Relaxed structures: Pnnm FeSe2(010) on P63/mmc MoTe2(0001)

4 cells of FeSe2(010) on 6 of MoTe2(0001), with [001] along [11-20]; the film is strained by −0.7% and −3.4% in the plane and +1.0% along its normal. The learned potential PET-MAD placed the film on the substrate, for up to three pairs of terminations. DFT then relaxed up to 6 Å on each side of the interface, with the rest of the substrate held and the rest of the film rigid, and the same atoms of each slab alone.

The strained slab of Pnnm FeSe2(010) alone (32 Fe and 64 Se atoms), relaxed in r2SCAN+rVV10:
96
Lattice="3.5458 0 0 0 18.4246 0 0 0 35.84" pbc="T T F"
Se 0.779 1.224 6.959
Se 0.779 5.83 6.959
Se 0.779 10.437 6.959
Se 0.779 15.043 6.959
Fe 2.552 2.494 7.883
Fe 2.552 7.101 7.883
Fe 2.552 11.707 7.883
Fe 2.552 16.313 7.883
Se 0.779 3.859 8.522
Se 0.779 8.465 8.522
Se 0.779 13.071 8.522
Se 0.779 17.678 8.522
Se 2.552 1.56 9.919
Se 2.552 6.166 9.919
Se 2.552 10.772 9.919
Se 2.552 15.378 9.919
Fe 0.779 0.254 10.673
Fe 0.779 4.86 10.673
Fe 0.779 9.466 10.673
Fe 0.779 14.073 10.673
Se 2.552 3.535 11.443
Se 2.552 8.141 11.443
Se 2.552 12.747 11.443
Se 2.552 17.353 11.443
Se 0.78 1.229 12.805
Se 0.78 5.835 12.805
Se 0.78 10.441 12.805
Se 0.78 15.047 12.805
Fe 2.552 2.556 13.57
Fe 2.552 7.162 13.57
Fe 2.552 11.769 13.57
Fe 2.552 16.375 13.57
Se 0.778 3.885 14.336
Se 0.778 8.492 14.336
Se 0.778 13.098 14.336
Se 0.778 17.704 14.336
Se 2.551 1.581 15.703
Se 2.551 6.187 15.703
Se 2.551 10.793 15.703
Se 2.551 15.399 15.703
Fe 0.779 0.254 16.471
Fe 0.779 4.86 16.471
Fe 0.779 9.466 16.471
Fe 0.779 14.072 16.471
Se 2.553 3.53 17.235
Se 2.553 8.136 17.235
Se 2.553 12.742 17.235
Se 2.553 17.349 17.235
Se 0.78 1.229 18.606
Se 0.78 5.835 18.606
Se 0.78 10.441 18.606
Se 0.78 15.047 18.606
Fe 2.552 2.556 19.37
Fe 2.552 7.162 19.37
Fe 2.552 11.769 19.37
Fe 2.552 16.375 19.37
Se 0.778 3.885 20.136
Se 0.778 8.492 20.136
Se 0.778 13.098 20.136
Se 0.778 17.704 20.136
Se 2.551 1.581 21.503
Se 2.551 6.187 21.503
Se 2.551 10.793 21.503
Se 2.551 15.399 21.503
Fe 0.779 0.254 22.271
Fe 0.779 4.86 22.271
Fe 0.779 9.466 22.271
Fe 0.779 14.072 22.271
Se 2.553 3.53 23.035
Se 2.553 8.136 23.035
Se 2.553 12.742 23.035
Se 2.553 17.349 23.035
Se 0.778 1.226 24.4
Se 0.778 5.832 24.4
Se 0.778 10.438 24.4
Se 0.778 15.044 24.4
Fe 2.55 2.554 25.158
Fe 2.55 7.16 25.158
Fe 2.55 11.766 25.158
Fe 2.551 16.372 25.158
Se 0.776 3.857 25.93
Se 0.776 8.463 25.93
Se 0.776 13.069 25.93
Se 0.776 17.676 25.93
Se 2.548 1.563 27.34
Se 2.548 6.169 27.34
Se 2.548 10.775 27.34
Se 2.548 15.381 27.34
Fe 0.777 0.163 27.945
Fe 0.777 4.769 27.945
Fe 0.777 9.375 27.945
Fe 0.777 13.981 27.945
Se 2.547 3.514 28.884
Se 2.547 8.12 28.884
Se 2.547 12.726 28.884
Se 2.547 17.332 28.884
